Relaxed structures from a DFT study of an adlayer of Me-amd on Si-terminated IrSi(011) (axes b < a < c)

They can include metastable forms and reference structures, such as a clean host or a free molecule. Learned potentials proposed many of the starting structures, and made any amorphous part.

A slab (C20H45Ir48N10Si48), relaxed in rev-vdW-DF2 with the first 48 atoms held:
171
Lattice="13.176 0 0 -5.5698 11.9409 0 0 0 27.5" pbc="T T F"
Si 6.923 2.416 6
Si -0.296 2.818 6
Si 2.237 5.401 6
Si 8.194 5.803 6
Si -2.449 8.386 6
Si 3.507 8.788 6
Si 6.04 11.371 6
Si -1.179 11.774 6
Ir 0.398 0.6 6.788
Ir 4.62 2.107 6.788
Ir 8.888 3.585 6.788
Ir -0.066 5.092 6.788
Ir 4.201 6.571 6.788
Ir 8.423 8.078 6.788
Ir -0.485 9.556 6.788
Ir 3.737 11.063 6.788
Ir 6.696 0.194 7.05
Ir 10.963 1.672 7.05
Ir 2.009 3.179 7.05
Ir 6.277 4.657 7.05
Ir -2.677 6.164 7.05
Ir 1.59 7.643 7.05
Ir 5.812 9.15 7.05
Ir -3.096 10.628 7.05
Si 2.703 0.961 7.837
Si 8.66 1.364 7.837
Si 11.193 3.947 7.837
Si 3.973 4.349 7.837
Si 6.506 6.932 7.837
Si -0.713 7.334 7.837
Si 1.82 9.917 7.837
Si 7.777 10.319 7.837
Si 12.434 0.724 8.916
Si 5.215 1.126 8.916
Si 7.747 3.709 8.916
Si 0.528 4.111 8.916
Si 3.061 6.694 8.916
Si 9.018 7.096 8.916
Si -1.625 9.68 8.916
Si 4.331 10.082 8.916
Ir 10.131 0.415 9.704
Ir 1.222 1.894 9.704
Ir 5.444 3.401 9.704
Ir 9.712 4.879 9.704
Ir 0.758 6.386 9.704
Ir 5.025 7.864 9.704
Ir -3.929 9.371 9.704
Ir 0.339 10.849 9.704
Ir -1.35 2.978 9.836
Ir 3.343 0.008 9.873
Ir 2.81 4.454 9.911
Ir 7.134 5.973 9.88
Ir -1.855 7.463 9.913
Ir 2.42 8.951 9.908
Ir 6.614 10.416 9.899
Ir 7.482 1.46 9.989
Si 9.523 2.654 10.576
Si 4.834 5.633 10.609
Si -4.515 11.591 10.593
Si -1.204 5.247 10.744
Si 3.472 2.259 10.806
Si 7.315 8.221 10.782
Si 0.087 8.641 10.789
Si 2.59 11.21 10.778
Si 0.178 2.064 11.888
Si 6.035 2.412 11.908
Si 8.605 5.081 11.912
Si 1.342 5.38 11.903
Si 3.925 8.078 11.912
Si -0.713 11.064 11.931
Si 5.209 11.347 11.852
Si -3.221 8.398 11.956
Ir 11.006 1.792 12.278
Ir 6.262 4.771 12.384
Ir -3.067 10.766 12.384
Ir 1.604 7.754 12.511
Ir 7.433 11.715 12.539
Ir 8.331 2.777 12.551
Ir 3.596 5.776 12.555
Ir -2.557 6.158 12.599
Ir 5.948 9.132 12.642
Ir 2.121 3.176 12.7
Ir -0.546 4.225 12.775
Ir 8.003 7.285 12.841
Ir 3.342 10.302 12.798
Ir 6.824 0.272 12.881
Ir 4.162 1.331 12.873
Ir -0.98 8.767 12.951
Si 9.241 0.732 13.483
Si 1.78 0.809 13.545
Si 10.307 3.79 13.479
Si -0.318 6.523 13.543
Si 5.608 6.798 13.507
Si 8.238 9.665 13.513
Si 1.076 9.884 13.536
Si 4.391 3.743 13.556
H 6.62 2.559 14.811
N 6.721 0.473 15.003
H -2.034 10.674 15.046
H 4.914 10.98 15.102
N 9.848 1.027 15.238
N -1.343 8.714 15.184
N 1.167 0.467 15.316
H 0.764 2.511 15.261
N 10.002 3.412 15.295
N 5.224 6.517 15.331
N 8.432 10.03 15.343
N 1.367 10.136 15.329
N 4.393 4.252 15.38
N -0.39 6.609 15.362
H 5.579 8.568 15.434
H 0.52 4.755 15.453
H 9.907 5.491 15.455
H 8.078 7.988 15.529
H 1.967 8.157 15.497
C 6.608 1.799 15.6
H 3.34 2.469 15.566
C -1.694 9.977 15.824
C 1.296 11.392 15.825
C 9.979 2.204 15.894
C -0.94 7.71 15.938
C -4.617 11.23 15.949
C 4.76 11.738 15.889
C 0.717 1.692 15.997
C 4.749 5.421 15.961
C 9.779 4.613 16.11
C 5.314 7.75 16.124
H 5.673 1.889 16.172
C 3.625 3.313 16.208
C 0.183 5.534 16.154
C 8.379 8.826 16.178
C 1.842 9.036 16.152
H -0.33 1.598 16.328
H 7.451 2.009 16.281
H -0.825 10.425 16.331
H 5.724 11.903 16.392
H 8.748 4.633 16.508
H 2.706 3.782 16.593
H 4.35 7.993 16.592
H -3.81 8.57 16.597
H 2.821 9.276 16.598
H -2.486 9.875 16.577
H 4.037 11.327 16.615
H 1.062 5.876 16.736
H 1.343 1.969 16.86
H 10.488 4.695 16.95
H -0.54 5.078 16.854
H 6.08 7.687 16.91
H 1.147 8.777 16.968
H 7.66 8.924 17.002
H 4.199 2.911 17.06
C 1.343 11.621 17.317
C 10.104 2.186 17.402
C -1.101 7.699 17.443
C 4.545 5.534 17.457
C -4.733 11.255 17.459
H 6.007 0.216 17.642
H 7.768 0.311 17.602
H 11.056 2.637 17.731
H 3.544 5.945 17.683
H -1.968 7.071 17.714
H 10.044 1.174 17.81
H -1.269 8.702 17.848
H 7.406 11.071 17.789
H 1.161 0.271 17.876
H 9.297 2.783 17.855
H 5.281 6.201 17.915
H -0.225 7.267 17.945
H -4.113 10.466 17.907
H 1.403 10.682 17.875
H 4.618 4.563 17.953

A slab (C20H45Ir48N10Si48), relaxed in rev-vdW-DF2 with the first 48 atoms held:
171
Lattice="13.176 0 0 -5.5698 11.9409 0 0 0 27.5" pbc="T T F"
Si 6.923 2.416 6
Si -0.296 2.818 6
Si 2.237 5.401 6
Si 8.194 5.803 6
Si -2.449 8.386 6
Si 3.507 8.788 6
Si 6.04 11.371 6
Si -1.179 11.774 6
Ir 0.398 0.6 6.788
Ir 4.62 2.107 6.788
Ir 8.888 3.585 6.788
Ir -0.066 5.092 6.788
Ir 4.201 6.571 6.788
Ir 8.423 8.078 6.788
Ir -0.485 9.556 6.788
Ir 3.737 11.063 6.788
Ir 6.696 0.194 7.05
Ir 10.963 1.672 7.05
Ir 2.009 3.179 7.05
Ir 6.277 4.657 7.05
Ir -2.677 6.164 7.05
Ir 1.59 7.643 7.05
Ir 5.812 9.15 7.05
Ir -3.096 10.628 7.05
Si 2.703 0.961 7.837
Si 8.66 1.364 7.837
Si 11.193 3.947 7.837
Si 3.973 4.349 7.837
Si 6.506 6.932 7.837
Si -0.713 7.334 7.837
Si 1.82 9.917 7.837
Si 7.777 10.319 7.837
Si 12.434 0.724 8.916
Si 5.215 1.126 8.916
Si 7.747 3.709 8.916
Si 0.528 4.111 8.916
Si 3.061 6.694 8.916
Si 9.018 7.096 8.916
Si -1.625 9.68 8.916
Si 4.331 10.082 8.916
Ir 10.131 0.415 9.704
Ir 1.222 1.894 9.704
Ir 5.444 3.401 9.704
Ir 9.712 4.879 9.704
Ir 0.758 6.386 9.704
Ir 5.025 7.864 9.704
Ir -3.929 9.371 9.704
Ir 0.339 10.849 9.704
Ir 7.505 1.49 9.868
Ir -1.383 2.965 9.881
Ir 2.842 4.522 9.936
Ir 7.107 5.927 9.886
Ir -1.842 7.48 9.921
Ir 6.635 10.465 9.861
Ir 3.334 0.016 9.994
Ir 2.394 8.91 10.009
Si 7.326 8.235 10.612
Si 3.498 2.318 10.676
Si -1.165 5.253 10.683
Si 4.838 5.639 10.742
Si 2.589 11.237 10.694
Si -4.546 11.574 10.703
Si 9.447 2.646 10.752
Si 0.114 8.604 10.832
Si 0.115 2.019 11.873
Si 6.13 2.447 11.857
Si 8.582 4.966 11.869
Si 1.435 5.524 11.909
Si 3.832 8.06 11.904
Si -3.268 8.373 11.919
Si -0.851 10.944 11.883
Si 5.128 11.384 11.861
Ir 5.893 9.162 12.319
Ir 6.766 0.242 12.477
Ir 10.957 1.781 12.463
Ir -2.548 6.133 12.513
Ir 2.131 3.241 12.565
Ir 6.28 4.79 12.576
Ir 7.957 7.178 12.584
Ir -3.215 10.654 12.555
Ir 4.038 1.184 12.68
Ir -0.49 4.226 12.673
Ir 3.186 10.262 12.736
Ir 7.378 11.7 12.684
Ir 3.712 5.862 12.808
Ir 8.342 2.767 12.921
Ir 1.626 7.775 12.925
Ir -1.037 8.759 12.921
Si 4.415 3.603 13.265
Si 10.409 3.924 13.348
Si 9.068 0.556 13.499
Si 1.746 0.835 13.481
Si -0.33 6.46 13.537
Si 5.753 7.071 13.527
Si 7.968 9.426 13.508
Si 0.845 10.084 13.61
N 3.971 2.429 14.558
C 2.519 2.809 14.715
H 3.88 8.209 14.948
N 1.885 7.615 15.033
N 1.753 1.639 15.088
H -0.118 2.68 15.111
H 7.358 4.566 15.107
H -2.581 7.095 15.094
N -1.504 8.88 15.061
N 8.278 2.714 15.219
H -3.561 8.519 15.211
H 4.994 10.925 15.215
N 9.377 0.693 15.283
N -0.018 6.33 15.337
N 7.54 9.276 15.346
H 5.743 1.757 15.413
H 3.066 4.782 15.399
N 6.11 7.343 15.353
N 0.321 10.293 15.355
H 2.793 9.455 15.531
H 1.361 4.38 15.596
H -1.553 4.948 15.582
H 5.348 5.421 15.574
C -2.615 8.093 15.555
C 3 8.376 15.576
H -4.244 10.82 15.573
H -0.151 0.999 15.653
C 0.454 1.914 15.687
C 4.712 1.969 15.728
C 2.371 3.973 15.673
H 1.854 11.653 15.678
C 1.035 7.019 15.845
C -0.787 9.651 15.842
C 8.961 1.825 15.909
C 7.871 3.954 15.863
C 6.746 8.374 15.959
C 4.642 11.653 15.963
H 4.238 1.055 16.118
H 8.73 4.54 16.246
C -0.843 5.503 16.211
C 5.564 6.285 16.215
C 8.192 10.29 16.189
C 1.094 11.128 16.265
H 11.093 0.187 16.424
H 4.722 2.74 16.521
H 3.247 8.101 16.613
H 7.475 11.03 16.575
H 0.552 2.253 16.734
H 2.561 3.656 16.719
H 7.17 3.77 16.698
H 4.622 6.577 16.709
H -2.647 7.98 16.651
H 4.089 11.103 16.748
H -0.247 4.765 16.773
H 0.48 11.888 16.769
H -1.427 6.101 16.93
H 6.289 5.975 16.982
H -4.455 9.834 17.04
H 1.604 10.535 17.048
C 9.353 2.033 17.348
C 1.218 7.061 17.345
C -1.151 9.937 17.28
H 10.384 2.429 17.399
H -1.408 11.003 17.384
C 6.55 8.53 17.452
H -2.013 9.359 17.619
H 1.989 6.341 17.667
H 1.529 8.059 17.678
H 6.484 9.589 17.728
H 8.694 2.751 17.848
H 5.634 8.037 17.791
H 9.336 1.09 17.91
H 0.289 6.808 17.866
H 7.395 8.098 18.016
H -0.31 9.74 17.962

A slab (C20H45Ir48N10Si48), relaxed in rev-vdW-DF2 with the first 48 atoms held:
171
Lattice="13.176 0 0 -5.5698 11.9409 0 0 0 27.5" pbc="T T F"
Si 6.923 2.416 6
Si -0.296 2.818 6
Si 2.237 5.401 6
Si 8.194 5.803 6
Si -2.449 8.386 6
Si 3.507 8.788 6
Si 6.04 11.371 6
Si -1.179 11.774 6
Ir 0.398 0.6 6.788
Ir 4.62 2.107 6.788
Ir 8.888 3.585 6.788
Ir -0.066 5.092 6.788
Ir 4.201 6.571 6.788
Ir 8.423 8.078 6.788
Ir -0.485 9.556 6.788
Ir 3.737 11.063 6.788
Ir 6.696 0.194 7.05
Ir 10.963 1.672 7.05
Ir 2.009 3.179 7.05
Ir 6.277 4.657 7.05
Ir -2.677 6.164 7.05
Ir 1.59 7.643 7.05
Ir 5.812 9.15 7.05
Ir -3.096 10.628 7.05
Si 2.703 0.961 7.837
Si 8.66 1.364 7.837
Si 11.193 3.947 7.837
Si 3.973 4.349 7.837
Si 6.506 6.932 7.837
Si -0.713 7.334 7.837
Si 1.82 9.917 7.837
Si 7.777 10.319 7.837
Si 12.434 0.724 8.916
Si 5.215 1.126 8.916
Si 7.747 3.709 8.916
Si 0.528 4.111 8.916
Si 3.061 6.694 8.916
Si 9.018 7.096 8.916
Si -1.625 9.68 8.916
Si 4.331 10.082 8.916
Ir 10.131 0.415 9.704
Ir 1.222 1.894 9.704
Ir 5.444 3.401 9.704
Ir 9.712 4.879 9.704
Ir 0.758 6.386 9.704
Ir 5.025 7.864 9.704
Ir -3.929 9.371 9.704
Ir 0.339 10.849 9.704
Ir 7.519 1.494 9.914
Ir -1.375 2.951 9.872
Ir 2.833 4.473 9.933
Ir 7.101 5.955 9.907
Ir -1.857 7.483 9.854
Ir 2.43 8.943 9.916
Ir 6.608 10.434 9.871
Ir -2.243 11.936 9.859
Si -1.153 5.245 10.611
Si -4.559 11.605 10.594
Si 9.481 2.655 10.721
Si 7.291 8.23 10.734
Si 0.147 8.597 10.705
Si 3.515 2.247 10.816
Si 4.776 5.644 10.789
Si 2.619 11.214 10.799
Si -0.779 11.108 11.844
Si 0.154 2.03 11.891
Si 6.089 2.46 11.908
Si 8.545 5.093 11.915
Si 1.449 5.401 11.937
Si -3.329 8.438 11.889
Si 5.104 11.378 11.881
Si 3.847 8.026 11.956
Ir -2.569 6.216 12.305
Ir -3.107 10.77 12.328
Ir 10.961 1.82 12.448
Ir 6.269 4.821 12.549
Ir 5.919 9.173 12.522
Ir 6.846 0.279 12.637
Ir -0.531 4.222 12.619
Ir 1.512 7.725 12.581
Ir 7.377 11.712 12.561
Ir 2.119 3.154 12.675
Ir -1.077 8.776 12.704
Ir 8.385 2.866 12.809
Ir 7.954 7.308 12.819
Ir 4.14 1.269 12.932
Ir 3.251 10.264 12.928
Ir 3.662 5.757 12.963
Si 0.886 9.961 13.304
Si 1.759 0.805 13.505
Si 10.412 4.107 13.486
Si -0.495 6.469 13.505
Si 8.209 9.674 13.505
Si 9.141 0.655 13.559
Si 4.49 3.52 13.619
Si 5.62 7.013 13.59
H -1.579 10.769 14.883
H 1.494 4.796 14.998
N 4.487 0.847 15.064
N 3.314 5.808 15.131
H 11.121 1.862 15.205
H -3.711 8.034 15.198
H 2.486 8.2 15.245
N 3.282 10.128 15.198
N 1.333 0.446 15.308
N 9.666 0.357 15.277
N 5.038 3.102 15.333
N 10.544 4.58 15.305
H 6.295 4.771 15.332
N -0.952 6.315 15.328
N -4.417 10.001 15.266
H 1.161 2.513 15.424
H 8.839 3.401 15.415
N 5.21 7.128 15.378
H 0.085 8.105 15.45
H 6.587 8.658 15.6
C -1.142 11.449 15.63
H 11.699 0.318 15.841
C 10.84 1.014 15.848
C 4.928 1.828 15.816
C 2.252 5.034 15.756
C -1.835 5.486 15.922
C 4.183 6.412 15.914
C 2.618 9.055 15.919
H -0.131 11.075 15.88
C -4.345 11.192 15.914
C 3.661 11.164 15.902
C 6.009 3.959 16.016
C -3.862 8.823 15.955
C 1.206 1.661 16.117
C 9.445 4.014 16.1
C -0.372 7.389 16.144
H 6.922 3.391 16.241
H 2.647 4.081 16.152
C 6.022 7.97 16.241
H 1.615 9.375 16.264
H -2.885 9.066 16.401
H 8.798 4.809 16.508
H -1.755 11.405 16.549
H 1.772 5.579 16.587
H 0.289 1.661 16.727
H -1.134 7.924 16.73
H 8.651 8.417 16.736
H 2.079 1.802 16.781
H 0.414 7.027 16.829
H 3.188 8.753 16.811
H 10.675 1.374 16.879
H 9.79 3.369 16.923
H 6.735 7.382 16.851
H 5.405 8.584 16.919
H 5.627 4.384 16.959
H 6.433 1.191 17.217
C 5.392 1.561 17.229
C -1.982 5.607 17.424
C 4.048 6.306 17.418
C -4.433 11.19 17.422
C 3.567 11.174 17.413
H 4.78 0.786 17.706
H 3.819 5.271 17.704
H -2.79 6.311 17.69
H 2.56 10.86 17.727
H -5.35 11.716 17.732
H 9.323 0.235 17.815
H 3.218 6.927 17.792
H -4.476 10.177 17.829
H 5.361 2.462 17.852
H 10.944 4.642 17.877
H -1.06 5.968 17.888
H 4.961 6.612 17.938
H 4.283 10.476 17.879
H -3.589 11.722 17.889

A slab (C24H54Ir48N12Si48), relaxed in rev-vdW-DF2 with the first 48 atoms held:
186
Lattice="13.176 0 0 -5.5698 11.9409 0 0 0 27.5" pbc="T T F"
Si 6.923 2.416 6
Si -0.296 2.818 6
Si 2.237 5.401 6
Si 8.194 5.803 6
Si -2.449 8.386 6
Si 3.507 8.788 6
Si 6.04 11.371 6
Si -1.179 11.774 6
Ir 0.398 0.6 6.788
Ir 4.62 2.107 6.788
Ir 8.888 3.585 6.788
Ir -0.066 5.092 6.788
Ir 4.201 6.571 6.788
Ir 8.423 8.078 6.788
Ir -0.485 9.556 6.788
Ir 3.737 11.063 6.788
Ir 6.696 0.194 7.05
Ir 10.963 1.672 7.05
Ir 2.009 3.179 7.05
Ir 6.277 4.657 7.05
Ir -2.677 6.164 7.05
Ir 1.59 7.643 7.05
Ir 5.812 9.15 7.05
Ir -3.096 10.628 7.05
Si 2.703 0.961 7.837
Si 8.66 1.364 7.837
Si 11.193 3.947 7.837
Si 3.973 4.349 7.837
Si 6.506 6.932 7.837
Si -0.713 7.334 7.837
Si 1.82 9.917 7.837
Si 7.777 10.319 7.837
Si 12.434 0.724 8.916
Si 5.215 1.126 8.916
Si 7.747 3.709 8.916
Si 0.528 4.111 8.916
Si 3.061 6.694 8.916
Si 9.018 7.096 8.916
Si -1.625 9.68 8.916
Si 4.331 10.082 8.916
Ir 10.131 0.415 9.704
Ir 1.222 1.894 9.704
Ir 5.444 3.401 9.704
Ir 9.712 4.879 9.704
Ir 0.758 6.386 9.704
Ir 5.025 7.864 9.704
Ir -3.929 9.371 9.704
Ir 0.339 10.849 9.704
Ir 7.523 1.516 9.847
Ir 7.136 5.967 9.844
Ir -1.847 7.486 9.907
Ir 6.626 10.46 9.903
Ir -2.275 11.929 9.908
Ir -1.375 2.96 9.996
Ir 2.807 4.484 9.995
Ir 2.425 8.918 9.992
Si 4.84 5.649 10.595
Si 2.646 11.244 10.612
Si 3.469 2.279 10.738
Si -1.206 5.29 10.73
Si 0.148 8.603 10.748
Si -4.567 11.592 10.748
Si 9.538 2.596 10.777
Si 7.285 8.252 10.756
Si 6.105 2.464 11.841
Si 0.109 2.119 11.95
Si 8.64 5.075 11.861
Si 1.381 5.543 11.911
Si 3.949 8.04 11.92
Si -3.32 8.465 11.928
Si -0.848 11.072 11.872
Si 5.222 11.513 11.965
Ir 6.782 0.263 12.283
Ir 6.323 4.77 12.278
Ir 3.682 5.761 12.603
Ir -2.555 6.273 12.58
Ir 5.933 9.191 12.597
Ir 3.271 10.287 12.629
Ir -3.116 10.761 12.575
Ir 4.171 1.349 12.736
Ir -0.524 4.363 12.747
Ir -1.011 8.846 12.737
Ir 8.347 2.798 12.752
Ir 2.102 3.288 12.831
Ir 7.941 7.237 12.764
Ir 1.671 7.838 12.827
Ir 7.478 11.76 12.792
Ir 11.038 1.867 12.957
Si 1.889 0.959 13.514
Si 4.534 3.66 13.456
Si 10.28 4.083 13.51
Si -0.344 6.65 13.539
Si 0.964 10.141 13.456
Si 8.773 0.52 13.604
Si 5.68 6.677 13.563
Si 8.121 9.52 13.676
H 2.129 5.535 14.73
H 3.983 8.5 14.7
H -3.092 8.129 14.84
N 1.911 3.484 14.935
N 1.997 7.851 14.934
H 12.759 0.397 14.991
N 11.444 2.024 15.076
H -1.088 9.879 15.086
N 5.032 3.761 15.237
N 0.841 10.627 15.239
N 1.886 1.217 15.32
H 4.481 1.75 15.266
N 10.316 4.023 15.323
N -0.093 6.952 15.336
N 8.178 0.293 15.413
N 5.697 6.055 15.374
C 1.987 4.802 15.526
H 8.973 5.598 15.457
C 3.244 8.354 15.495
N 8.449 9.277 15.489
H 11.151 0.015 15.569
C 11.937 0.781 15.623
H -3.284 11.164 15.639
H 9.012 2.15 15.663
H -1.958 6.184 15.667
H 6.058 8.07 15.736
C 1.836 2.478 15.783
C 1.065 7.481 15.79
C -3.51 8.531 15.774
C 5.046 2.452 15.904
C 11.005 2.986 15.866
C 5.541 4.826 15.895
C -0.423 10.249 15.883
C 1.645 11.451 15.936
H 6.072 2.058 15.972
H 3.105 9.337 15.981
C 9.362 4.796 16.104
H 1.067 5.029 16.081
C 2.069 0.114 16.239
H 2.848 4.887 16.216
H 3.652 7.649 16.237
C 8.693 1.324 16.306
C -1.105 6.51 16.267
C 6.175 7.114 16.257
H -2.732 9.149 16.256
H 8.505 4.175 16.417
H 9.46 7.674 16.438
N 6.467 10.043 16.419
H -0.901 11.121 16.352
H 7.246 6.999 16.495
H -0.312 9.453 16.636
C 7.687 9.633 16.577
H 12.307 0.854 16.658
H -4.404 11.856 16.839
H 2.915 0.297 16.926
H 9.544 0.965 16.906
H 4.591 2.478 16.907
H -0.766 5.658 16.886
H -1.438 7.317 16.941
H 7.927 1.72 16.988
H 9.803 5.254 17.006
H 5.599 7.173 17.196
H 4.644 10.62 17.225
C 1.703 2.734 17.264
C 5.948 4.606 17.338
C 1.32 7.579 17.276
C 11.17 3.004 17.368
H 0.918 3.481 17.45
C 1.42 11.518 17.435
H 6.397 3.616 17.473
H 1.811 8.526 17.532
H 2.002 6.772 17.596
C 5.644 10.312 17.571
H 6.321 0.406 17.724
H 11.829 2.215 17.739
H 2.634 3.145 17.689
H -1.596 3.975 17.682
H 6.668 5.351 17.683
H 1.449 1.822 17.812
H 0.962 10.593 17.799
H 10.197 2.897 17.873
H 0.401 7.488 17.864
H 5.067 4.659 18.003
C 8.309 9.457 17.956
H -3.788 9.655 17.965
H 2.371 11.659 17.965
H 5.5 9.425 18.224
H 6.022 11.128 18.226
H 8.164 8.426 18.324
H 7.829 10.13 18.677

A slab (C24H54Ir48N12Si48), relaxed in rev-vdW-DF2 with the first 48 atoms held:
186
Lattice="13.176 0 0 -5.5698 11.9409 0 0 0 27.5" pbc="T T F"
Si 6.923 2.416 6
Si -0.296 2.818 6
Si 2.237 5.401 6
Si 8.194 5.803 6
Si -2.449 8.386 6
Si 3.507 8.788 6
Si 6.04 11.371 6
Si -1.179 11.774 6
Ir 0.398 0.6 6.788
Ir 4.62 2.107 6.788
Ir 8.888 3.585 6.788
Ir -0.066 5.092 6.788
Ir 4.201 6.571 6.788
Ir 8.423 8.078 6.788
Ir -0.485 9.556 6.788
Ir 3.737 11.063 6.788
Ir 6.696 0.194 7.05
Ir 10.963 1.672 7.05
Ir 2.009 3.179 7.05
Ir 6.277 4.657 7.05
Ir -2.677 6.164 7.05
Ir 1.59 7.643 7.05
Ir 5.812 9.15 7.05
Ir -3.096 10.628 7.05
Si 2.703 0.961 7.837
Si 8.66 1.364 7.837
Si 11.193 3.947 7.837
Si 3.973 4.349 7.837
Si 6.506 6.932 7.837
Si -0.713 7.334 7.837
Si 1.82 9.917 7.837
Si 7.777 10.319 7.837
Si 12.434 0.724 8.916
Si 5.215 1.126 8.916
Si 7.747 3.709 8.916
Si 0.528 4.111 8.916
Si 3.061 6.694 8.916
Si 9.018 7.096 8.916
Si -1.625 9.68 8.916
Si 4.331 10.082 8.916
Ir 10.131 0.415 9.704
Ir 1.222 1.894 9.704
Ir 5.444 3.401 9.704
Ir 9.712 4.879 9.704
Ir 0.758 6.386 9.704
Ir 5.025 7.864 9.704
Ir -3.929 9.371 9.704
Ir 0.339 10.849 9.704
Ir 7.523 1.516 9.847
Ir 7.136 5.967 9.844
Ir -1.847 7.486 9.908
Ir 6.626 10.46 9.903
Ir -2.275 11.929 9.908
Ir -1.375 2.96 9.997
Ir 2.807 4.484 9.995
Ir 2.425 8.918 9.992
Si 4.84 5.649 10.595
Si 2.646 11.244 10.612
Si 3.469 2.279 10.738
Si -1.206 5.29 10.731
Si 0.148 8.603 10.748
Si -4.567 11.592 10.748
Si 9.537 2.597 10.777
Si 7.285 8.252 10.756
Si 6.105 2.463 11.841
Si 0.11 2.119 11.949
Si 8.641 5.075 11.861
Si 1.382 5.543 11.911
Si 3.95 8.04 11.92
Si -3.319 8.464 11.928
Si -0.848 11.071 11.872
Si 5.222 11.512 11.965
Ir 6.781 0.262 12.282
Ir 6.324 4.77 12.278
Ir 3.682 5.76 12.603
Ir -2.555 6.272 12.582
Ir 5.934 9.191 12.597
Ir 3.271 10.286 12.629
Ir -3.116 10.76 12.576
Ir 4.171 1.349 12.735
Ir -0.523 4.363 12.747
Ir -1.011 8.845 12.737
Ir 8.348 2.798 12.753
Ir 2.102 3.288 12.831
Ir 7.941 7.237 12.763
Ir 1.672 7.838 12.827
Ir 7.478 11.759 12.791
Ir 11.04 1.867 12.955
Si 1.889 0.959 13.515
Si 4.535 3.659 13.456
Si 10.28 4.082 13.512
Si -0.343 6.649 13.54
Si 0.964 10.141 13.456
Si 8.772 0.52 13.603
Si 5.681 6.675 13.564
Si 8.121 9.519 13.676
H 2.131 5.536 14.729
H 3.985 8.501 14.699
H -3.092 8.127 14.839
N 1.914 3.484 14.936
N 1.999 7.851 14.934
H 12.763 0.388 14.993
N 11.448 2.016 15.07
H -1.09 9.884 15.085
N 5.036 3.757 15.236
N 0.841 10.627 15.239
N 1.887 1.217 15.321
H 4.486 1.746 15.264
N 10.324 4.018 15.326
N -0.091 6.953 15.337
N 8.179 0.291 15.413
N 5.699 6.051 15.374
H 11.149 0.005 15.549
C 1.991 4.803 15.526
H 8.976 5.587 15.47
C 3.246 8.355 15.494
N 8.449 9.276 15.489
C 11.934 0.77 15.617
H -3.289 11.163 15.64
H 9.024 2.142 15.666
H -1.956 6.185 15.667
H 6.058 8.066 15.738
C 1.841 2.479 15.784
C 1.067 7.482 15.79
C -3.511 8.528 15.774
C 5.056 2.446 15.899
C 11.017 2.98 15.863
C 5.546 4.822 15.894
C -0.423 10.251 15.882
C 1.646 11.45 15.936
H 6.083 2.053 15.956
H 3.107 9.337 15.98
C 9.373 4.786 16.114
H 1.072 5.03 16.083
C 2.068 0.115 16.241
H 2.855 4.889 16.213
H 3.654 7.65 16.236
C 8.701 1.318 16.307
C -1.103 6.512 16.267
C 6.177 7.11 16.258
H -2.732 9.146 16.256
H 8.522 4.162 16.435
H 9.459 7.671 16.436
N 6.467 10.039 16.419
H -0.9 11.122 16.353
H 7.249 6.996 16.494
H -0.314 9.452 16.633
C 7.687 9.63 16.577
H 12.288 0.837 16.657
H -4.405 11.859 16.842
H 2.916 0.295 16.926
H 9.55 0.953 16.906
H 4.609 2.469 16.905
H -0.764 5.66 16.887
H -1.436 7.319 16.941
H 7.937 1.716 16.991
H 9.819 5.246 17.013
H 5.603 7.167 17.198
H 4.643 10.617 17.226
C 1.719 2.736 17.266
C 5.959 4.599 17.335
C 1.322 7.581 17.276
C 11.199 2.999 17.363
C 1.421 11.517 17.435
H 0.943 3.49 17.458
H 6.413 3.61 17.465
H 1.812 8.529 17.531
H 2.006 6.776 17.595
C 5.643 10.307 17.572
H 6.326 0.408 17.724
H 11.906 2.245 17.718
H 2.657 3.135 17.685
H -1.615 3.988 17.678
H 6.678 5.346 17.679
H 1.459 1.825 17.815
H 0.958 10.595 17.799
H 10.241 2.834 17.883
H 0.403 7.489 17.864
H 5.08 4.646 18.003
C 8.309 9.455 17.956
H -3.788 9.653 17.964
H 2.372 11.653 17.965
H 5.498 9.42 18.223
H 6.021 11.122 18.228
H 8.164 8.425 18.324
H 7.829 10.129 18.677
